Relaxed surfaces of NiIn5Cu2Sn (P3m1)

Miller indices refer to the conventional cell with roughly a = 4.4 Å, c = 10.9 Å. A slab's termination, or an adsorbate's site, needn't be the most stable one. Unless it was free, the lattice is the bulk crystal's, which may come from another functional.

A (0001) slab (2 Cu, 5 In, 1 Ni and 1 Sn atoms), relaxed in r2SCAN with the first 5 atoms held:
9
Lattice="4.4208 0 0 -2.2104 3.8286 0 0 0 23.3481" pbc="T T F"
In 0 2.552 5.865
Cu 2.21 1.276 6.793
In 0 0 7.756
In 2.21 1.276 9.538
Ni 0 0 10.458
Sn 0 2.552 11.303
In 0 0 13.149
Cu 0 2.552 14.052
In 2.21 1.276 15.012

A (0001) slab with CO2H added as an adsorbate (1 C, 6 Cu, 1 H, 15 In, 3 Ni, 2 O and 3 Sn atoms), relaxed in r2SCAN with the first 15 atoms held:
31
Lattice="0 7.6571 0 -6.6313 3.8286 0 0 0 23.3481" pbc="T T F"
In -2.21 1.276 5.865
In -4.421 5.105 5.865
In 0 5.105 5.865
Cu -4.421 2.552 6.83
Cu 0 2.552 6.83
Cu -2.21 6.381 6.83
In 0 0 7.722
In -2.21 3.829 7.722
In -4.421 7.657 7.722
Sn -4.421 2.552 9.598
Sn 0 2.552 9.598
Sn -2.21 6.381 9.598
Ni 0 0 10.39
Ni -2.21 3.829 10.39
Ni -4.421 7.657 10.39
In -4.431 5.11 11.313
In -6.629 8.937 11.325
In -2.213 8.928 11.326
In -6.543 3.855 13.074
In -2.3 3.877 13.067
In -4.402 7.564 13.075
Cu -6.616 8.937 14.025
Cu -2.209 8.916 14.026
Cu -4.358 5.062 14.36
In -0.123 2.622 14.818
In -2.061 6.447 14.94
In -4.406 10.04 14.946
C -4.687 5.254 16.295
O -5.699 5.837 16.745
O -3.835 4.773 17.223
H -4.206 4.995 18.097

A (0001) slab with CO2H added as an adsorbate (1 C, 6 Cu, 1 H, 15 In, 3 Ni, 2 O and 3 Sn atoms), relaxed in r2SCAN with the first 15 atoms held:
31
Lattice="0 7.6571 0 -6.6313 3.8286 0 0 0 23.3481" pbc="T T F"
In -4.421 2.552 5.865
In 0 2.552 5.865
In -2.21 6.381 5.865
Cu -2.21 1.276 6.793
Cu -4.421 5.105 6.793
Cu 0 5.105 6.793
In 0 0 7.756
In -2.21 3.829 7.756
In -4.421 7.657 7.756
In -2.21 1.276 9.538
In -4.421 5.105 9.538
In 0 5.105 9.538
Ni 0 0 10.458
Ni -2.21 3.829 10.458
Ni -4.421 7.657 10.458
Sn -0.01 2.547 11.19
Sn -4.424 2.558 11.28
Sn -2.207 6.375 11.28
In -2.059 3.777 13.122
In -6.6 3.986 13.122
In -4.549 7.583 13.105
Cu -4.401 2.579 13.969
Cu -2.177 6.385 13.969
Cu -6.541 6.433 14.502
In -2.349 8.853 14.847
In -4.236 5.036 14.966
In -6.598 9.128 14.966
C -0.315 2.371 16.406
O -1.342 1.777 16.808
O -6.132 6.669 17.369
H -6.533 6.438 18.228

A (0001) slab with CO2H added as an adsorbate (1 C, 6 Cu, 1 H, 15 In, 3 Ni, 2 O and 3 Sn atoms), relaxed in r2SCAN with the first 15 atoms held:
31
Lattice="0 7.6571 0 -6.6313 3.8286 0 0 0 23.3481" pbc="T T F"
In -2.21 1.276 5.865
In -4.421 5.105 5.865
In 0 5.105 5.865
Cu -4.421 2.552 6.83
Cu 0 2.552 6.83
Cu -2.21 6.381 6.83
In 0 0 7.722
In -2.21 3.829 7.722
In -4.421 7.657 7.722
Sn -4.421 2.552 9.598
Sn 0 2.552 9.598
Sn -2.21 6.381 9.598
Ni 0 0 10.39
Ni -2.21 3.829 10.39
Ni -4.421 7.657 10.39
In -2.209 1.276 11.314
In -4.413 5.109 11.304
In 0.001 5.105 11.314
In -2.267 3.848 13.066
In -6.547 3.877 13.121
In -4.432 7.599 13.066
Cu -2.195 1.298 14.011
Cu -6.605 8.935 14.011
Cu -4.413 5.109 14.175
In -2.126 6.429 14.765
In -0.132 2.652 14.982
In -4.401 10.045 14.982
O -4.522 5.046 16.312
O -2.635 6.136 16.889
C -3.703 5.519 17.14
H -3.94 5.382 18.207

A (0001) slab with CO2H added as an adsorbate (1 C, 6 Cu, 1 H, 15 In, 3 Ni, 2 O and 3 Sn atoms), relaxed in r2SCAN with the first 15 atoms held:
31
Lattice="0 7.6571 0 -6.6313 3.8286 0 0 0 23.3481" pbc="T T F"
In -4.421 2.552 5.865
In 0 2.552 5.865
In -2.21 6.381 5.865
Cu -2.21 1.276 6.793
Cu -4.421 5.105 6.793
Cu 0 5.105 6.793
In 0 0 7.756
In -2.21 3.829 7.756
In -4.421 7.657 7.756
In -2.21 1.276 9.538
In -4.421 5.105 9.538
In 0 5.105 9.538
Ni 0 0 10.458
Ni -2.21 3.829 10.458
Ni -4.421 7.657 10.458
Sn -2.21 6.381 11.157
Sn -0.002 2.542 11.259
Sn -4.413 2.559 11.259
In -4.451 7.676 13.095
In -6.605 3.817 13.155
In -2.186 3.814 13.156
Cu -2.163 6.355 13.795
Cu -0.018 2.53 14.032
Cu -4.41 2.582 14.032
In -4.355 5.223 14.895
In -2.277 8.821 14.892
In -6.605 8.92 15.022
O -3.819 6.005 16.915
O -2.676 7.975 16.914
C -3.204 6.964 17.444
H -3.117 6.915 18.543

A (0001) slab with CO2H added as an adsorbate (1 C, 6 Cu, 1 H, 15 In, 3 Ni, 2 O and 3 Sn atoms), relaxed in r2SCAN with the first 15 atoms held:
31
Lattice="0 7.6571 0 -6.6313 3.8286 0 0 0 23.3481" pbc="T T F"
In -4.421 2.552 5.865
In 0 2.552 5.865
In -2.21 6.381 5.865
Cu -2.21 1.276 6.793
Cu -4.421 5.105 6.793
Cu 0 5.105 6.793
In 0 0 7.756
In -2.21 3.829 7.756
In -4.421 7.657 7.756
In -2.21 1.276 9.538
In -4.421 5.105 9.538
In 0 5.105 9.538
Ni 0 0 10.458
Ni -2.21 3.829 10.458
Ni -4.421 7.657 10.458
Sn -6.622 6.375 11.219
Sn -2.21 6.383 11.261
Sn -4.422 10.21 11.26
In -0.009 0.091 13.103
In -4.506 7.621 13.102
In -2.099 3.767 13.151
Cu -2.186 6.382 13.957
Cu -4.406 10.194 13.956
Cu -6.621 6.376 14.231
In -4.314 5.048 14.783
In -2.361 8.829 14.993
In -6.613 9.116 14.992
O -0.083 2.571 16.368
O -4.808 5.323 16.906
C -5.883 5.922 17.178
H -6.111 6.035 18.25

A (01-11) slab (6 Cu, 15 In, 3 Ni and 3 Sn atoms), relaxed in r2SCAN with the first 15 atoms held:
27
Lattice="4.4208 0 0 -2.2104 11.4869 0 0 0 23.3951" pbc="T T F"
In 0 2.444 5.842
In 2.21 6.365 5.922
In 0 10.308 5.982
Cu 2.21 3.782 6.805
Cu 0 7.659 6.822
Ni 0 0.044 6.917
In 2.21 8.986 7.65
In 0 5.069 7.678
Sn 2.21 1.26 7.765
In 0 0.012 9.53
In 2.21 3.795 9.546
In 0 7.662 9.532
Ni 2.21 1.305 10.426
Cu 0 5.074 10.447
Cu 2.21 8.923 10.44
Sn 0 2.472 11.387
In 2.21 6.367 11.405
In 0 10.261 11.365
In 2.21 1.291 13.156
In 0 5.03 13.223
In 2.21 8.905 13.221
Ni 0 2.553 13.999
Cu 2.21 6.291 14.123
Cu 0 10.198 14.076
In 0 0.076 14.886
Sn 2.21 3.685 14.984
In 0 7.622 14.974

A (01-11) slab (6 Cu, 15 In, 3 Ni and 3 Sn atoms), relaxed in r2SCAN with the first 15 atoms held:
27
Lattice="4.4208 0 0 -2.2104 11.4869 0 0 0 23.3951" pbc="T T F"
Sn 2.21 3.689 5.93
In 0 0.076 6.04
In 0 7.621 5.955
Cu 2.21 6.294 6.818
Ni 0 2.556 6.914
Cu 0 10.198 6.853
In 0 5.032 7.692
In 2.21 8.905 7.698
In 2.21 1.294 7.755
Sn 0 2.477 9.53
In 2.21 6.37 9.552
In 0 10.267 9.576
Cu 0 5.074 10.448
Ni 2.21 1.305 10.469
Cu 2.21 8.923 10.455
In 0 0.01 11.388
In 2.209 3.812 11.401
In 0.001 7.645 11.442
Sn 2.214 1.26 13.139
In 0.004 5.066 13.253
In 2.215 8.985 13.269
Ni 0.004 0.043 13.998
Cu 2.212 3.778 14.128
Cu 0.005 7.66 14.131
In 0.004 10.314 14.938
In 2.216 6.363 15.02
In 0.003 2.437 15.076

A (01-11) slab with CO2H added as an adsorbate (1 C, 12 Cu, 1 H, 30 In, 6 Ni, 2 O and 6 Sn atoms), relaxed in r2SCAN with the first 30 atoms held:
58
Lattice="8.8417 0 0 -2.2104 11.4869 0 0 0 23.3951" pbc="T T F"
Sn 2.21 3.689 5.93
Sn 6.631 3.689 5.93
In 0 0.076 6.04
In 4.421 0.076 6.04
In 0 7.621 5.955
In 4.421 7.621 5.955
Cu 2.21 6.294 6.818
Cu 6.631 6.294 6.818
Ni 0 2.556 6.914
Ni 4.421 2.556 6.914
Cu 0 10.198 6.853
Cu 4.421 10.198 6.853
In 0 5.032 7.692
In 4.421 5.032 7.692
In 2.21 8.905 7.698
In 6.631 8.905 7.698
In 2.21 1.294 7.755
In 6.631 1.294 7.755
Sn 0 2.477 9.53
Sn 4.421 2.477 9.53
In 2.21 6.37 9.552
In 6.631 6.37 9.552
In 0 10.267 9.576
In 4.421 10.267 9.576
Cu 0 5.074 10.448
Cu 4.421 5.074 10.448
Ni 2.21 1.305 10.469
Ni 6.631 1.305 10.469
Cu 2.21 8.923 10.455
Cu 6.631 8.923 10.455
In -0.002 0.01 11.362
In 2.211 3.806 11.407
In 6.635 3.799 11.409
In 0.045 7.627 11.412
In 4.403 7.651 11.382
In 4.408 0.007 11.46
In 6.658 8.877 13.146
Sn 2.201 1.246 13.154
Sn 6.613 1.22 13.167
In -0.008 5.072 13.236
In 4.432 5.12 13.186
In 2.222 8.987 13.283
Ni 0.003 0.031 13.961
Cu 2.192 3.796 14.122
Cu 6.64 3.787 14.126
Cu 0.013 7.637 14.127
Cu 4.424 7.637 14.089
Ni 4.373 0.046 14.251
In 4.587 10.185 14.843
In -0.126 10.227 14.868
In -0.011 2.446 15.025
In 4.408 2.604 14.978
In 2.213 6.359 15.011
In 6.626 6.361 15.041
C 2.399 11.337 16.116
O 3.415 10.817 16.649
O 3.663 0.247 17.014
H 4.001 0.024 17.9

A (01-11) slab with CO2H added as an adsorbate (1 C, 12 Cu, 1 H, 30 In, 6 Ni, 2 O and 6 Sn atoms), relaxed in r2SCAN with the first 30 atoms held:
58
Lattice="8.8417 0 0 -2.2104 11.4869 0 0 0 23.3951" pbc="T T F"
In 0 2.444 5.842
In 4.421 2.444 5.842
In 2.21 6.365 5.922
In 6.631 6.365 5.922
In 0 10.308 5.982
In 4.421 10.308 5.982
Cu 2.21 3.782 6.805
Cu 6.631 3.782 6.805
Cu 0 7.659 6.822
Cu 4.421 7.659 6.822
Ni 0 0.044 6.917
Ni 4.421 0.044 6.917
In 2.21 8.986 7.65
In 6.631 8.986 7.65
In 0 5.069 7.678
In 4.421 5.069 7.678
Sn 2.21 1.26 7.765
Sn 6.631 1.26 7.765
In 0 0.012 9.53
In 4.421 0.012 9.53
In 2.21 3.795 9.546
In 6.631 3.795 9.546
In 0 7.662 9.532
In 4.421 7.662 9.532
Ni 2.21 1.305 10.426
Ni 6.631 1.305 10.426
Cu 0 5.074 10.447
Cu 4.421 5.074 10.447
Cu 2.21 8.923 10.44
Cu 6.631 8.923 10.44
In 0.006 10.264 11.34
In 4.413 10.266 11.335
Sn 0.002 2.501 11.424
Sn 4.419 2.472 11.38
In 6.648 6.339 11.365
In 2.191 6.372 11.387
In 4.418 5.107 13.11
In 2.163 1.332 13.186
In 6.676 1.333 13.18
In -0.002 5.036 13.232
In 6.62 8.837 13.163
In 2.213 8.906 13.205
Ni 4.42 2.576 13.973
Cu 0.011 10.191 14.023
Cu 4.407 10.184 14.027
Cu 2.207 6.328 14.111
Cu 6.632 6.311 14.113
Ni 0 2.606 14.337
In 4.428 0.069 14.778
In 6.632 11.381 14.756
Sn 2.347 3.803 14.947
Sn 6.5 3.794 14.949
In 0.005 7.645 14.969
In 4.422 7.626 15.01
C 0.002 2.232 16.189
O 0.002 1.065 16.666
O 0.005 3.214 17.117
H 0.007 2.782 17.99

A (01-11) slab with CO2H added as an adsorbate (1 C, 12 Cu, 1 H, 30 In, 6 Ni, 2 O and 6 Sn atoms), relaxed in r2SCAN with the first 30 atoms held:
58
Lattice="8.8417 0 0 -2.2104 11.4869 0 0 0 23.3951" pbc="T T F"
In 0 2.444 5.842
In 4.421 2.444 5.842
In 2.21 6.365 5.922
In 6.631 6.365 5.922
In 0 10.308 5.982
In 4.421 10.308 5.982
Cu 2.21 3.782 6.805
Cu 6.631 3.782 6.805
Cu 0 7.659 6.822
Cu 4.421 7.659 6.822
Ni 0 0.044 6.917
Ni 4.421 0.044 6.917
In 2.21 8.986 7.65
In 6.631 8.986 7.65
In 0 5.069 7.678
In 4.421 5.069 7.678
Sn 2.21 1.26 7.765
Sn 6.631 1.26 7.765
In 0 0.012 9.53
In 4.421 0.012 9.53
In 2.21 3.795 9.546
In 6.631 3.795 9.546
In 0 7.662 9.532
In 4.421 7.662 9.532
Ni 2.21 1.305 10.426
Ni 6.631 1.305 10.426
Cu 0 5.074 10.447
Cu 4.421 5.074 10.447
Cu 2.21 8.923 10.44
Cu 6.631 8.923 10.44
Sn 0.028 2.452 11.371
Sn 4.393 2.474 11.377
In 2.222 6.373 11.374
In 6.621 6.375 11.37
In -0.001 10.266 11.391
In 4.418 10.269 11.365
In 6.627 1.363 13.068
In 2.212 1.259 13.185
In -0.006 4.995 13.18
In 4.422 5.02 13.193
In 2.207 8.929 13.239
In 6.627 8.927 13.231
Ni 0.009 2.557 13.996
Ni 4.413 2.562 14.001
Cu 2.224 6.264 14.064
Cu 6.616 6.26 14.063
Cu 4.42 10.176 14.095
Cu -0.002 10.193 14.183
In 0 7.538 14.77
In 4.545 0.132 14.858
In 8.725 0.13 14.852
In 4.426 7.572 14.935
Sn 2.221 3.688 14.98
Sn 6.633 3.671 14.996
O -0.014 10.363 16.302
O 0.009 8.18 16.875
C -0.007 9.413 17.127
H -0.015 9.684 18.194

A (01-11) slab with CO2H added as an adsorbate (1 C, 12 Cu, 1 H, 30 In, 6 Ni, 2 O and 6 Sn atoms), relaxed in r2SCAN with the first 30 atoms held:
58
Lattice="8.8417 0 0 -2.2104 11.4869 0 0 0 23.3951" pbc="T T F"
Sn 2.21 3.689 5.93
Sn 6.631 3.689 5.93
In 0 0.076 6.04
In 4.421 0.076 6.04
In 0 7.621 5.955
In 4.421 7.621 5.955
Cu 2.21 6.294 6.818
Cu 6.631 6.294 6.818
Ni 0 2.556 6.914
Ni 4.421 2.556 6.914
Cu 0 10.198 6.853
Cu 4.421 10.198 6.853
In 0 5.032 7.692
In 4.421 5.032 7.692
In 2.21 8.905 7.698
In 6.631 8.905 7.698
In 2.21 1.294 7.755
In 6.631 1.294 7.755
Sn 0 2.477 9.53
Sn 4.421 2.477 9.53
In 2.21 6.37 9.552
In 6.631 6.37 9.552
In 0 10.267 9.576
In 4.421 10.267 9.576
Cu 0 5.074 10.448
Cu 4.421 5.074 10.448
Ni 2.21 1.305 10.469
Ni 6.631 1.305 10.469
Cu 2.21 8.923 10.455
Cu 6.631 8.923 10.455
In 0.006 0.018 11.365
In 4.423 0.006 11.436
In 2.208 3.794 11.412
In 6.634 3.801 11.402
In 0.029 7.633 11.413
In 4.401 7.647 11.37
Sn 2.241 1.227 13.17
Sn 6.624 1.253 13.17
In -0.007 5.063 13.234
In 4.431 5.116 13.159
In 6.62 8.886 13.152
In 2.193 8.965 13.282
Ni 0.014 0.036 13.95
Ni 4.445 0.026 14.101
Cu 2.194 3.779 14.123
Cu 6.645 3.789 14.137
Cu 0 7.624 14.131
Cu 4.41 7.626 14.066
In 4.524 10.213 14.777
In -0.165 10.196 14.894
In 0.006 2.439 15.036
In 4.41 2.656 15.043
In 2.218 6.333 14.994
In 6.613 6.356 15.026
O 4.214 0.042 16.14
O 3.895 10.542 16.872
C 2.781 11.092 17.038
H 2.436 11.209 18.076

A (01-11) slab with CO2H added as an adsorbate (1 C, 12 Cu, 1 H, 30 In, 6 Ni, 2 O and 6 Sn atoms), relaxed in r2SCAN with the first 30 atoms held:
58
Lattice="8.8417 0 0 -2.2104 11.4869 0 0 0 23.3951" pbc="T T F"
In 0 2.444 5.842
In 4.421 2.444 5.842
In 2.21 6.365 5.922
In 6.631 6.365 5.922
In 0 10.308 5.982
In 4.421 10.308 5.982
Cu 2.21 3.782 6.805
Cu 6.631 3.782 6.805
Cu 0 7.659 6.822
Cu 4.421 7.659 6.822
Ni 0 0.044 6.917
Ni 4.421 0.044 6.917
In 2.21 8.986 7.65
In 6.631 8.986 7.65
In 0 5.069 7.678
In 4.421 5.069 7.678
Sn 2.21 1.26 7.765
Sn 6.631 1.26 7.765
In 0 0.012 9.53
In 4.421 0.012 9.53
In 2.21 3.795 9.546
In 6.631 3.795 9.546
In 0 7.662 9.532
In 4.421 7.662 9.532
Ni 2.21 1.305 10.426
Ni 6.631 1.305 10.426
Cu 0 5.074 10.447
Cu 4.421 5.074 10.447
Cu 2.21 8.923 10.44
Cu 6.631 8.923 10.44
In 2.208 6.363 11.274
In -0.004 10.279 11.336
In 4.421 10.278 11.335
Sn 0.001 2.465 11.385
Sn 4.421 2.464 11.385
In 6.633 6.382 11.409
In 2.208 1.293 13.15
In 6.631 1.297 13.15
In -0.042 5.027 13.209
In 4.456 5.025 13.204
In 2.207 8.933 13.16
In 6.627 8.921 13.317
Cu 2.208 6.22 13.886
Ni -0.005 2.556 13.998
Ni 4.426 2.552 13.997
Cu 0.01 10.211 14.059
Cu 4.407 10.215 14.054
Cu 6.628 6.32 14.168
In 0.003 0.095 14.89
In 4.424 0.081 14.897
In 0.134 7.615 14.879
In 4.291 7.613 14.875
Sn 2.216 3.684 14.954
Sn 6.635 3.681 14.995
O 1.082 7.601 16.896
O 3.362 7.599 16.896
C 2.222 7.566 17.426
H 2.222 7.501 18.527
